Relaxed crystal structures

PbBi2Te4 (R-3m), relaxed in r2SCAN+rVV10:
{"group": "R-3m", "cell": {"a": 4.429, "c": 43.6}, "sites": [["Pb", "3a", 0, 0, 0], ["Bi", "6c", 0, 0, 0.2419], ["Te", "6c", 0, 0, 0.13], ["Te", "6c", 0, 0, 0.3782]]}

PbAl2S4 (I422), no spin, relaxed in r2SCAN+rVV10:
{"group": "I422", "cell": {"a": 7.376, "c": 5.887}, "sites": [["Pb", "2a", 0, 0, 0], ["Al", "4c", 0, 0.5, 0], ["S", "8j", 0.1643, 0.6643, 0.25]]}

PbAl2Te4 (P4/nbm), relaxed in r2SCAN+rVV10:
{"group": "P4/nbm", "origin": 1, "cell": {"a": 8.168, "c": 6.709}, "sites": [["Pb", "2a", 0, 0, 0], ["Al", "2c", 0, 0.5, 0], ["Al", "2d", 0, 0.5, 0.5], ["Te", "8m", 0.176, 0.676, 0.248]]}
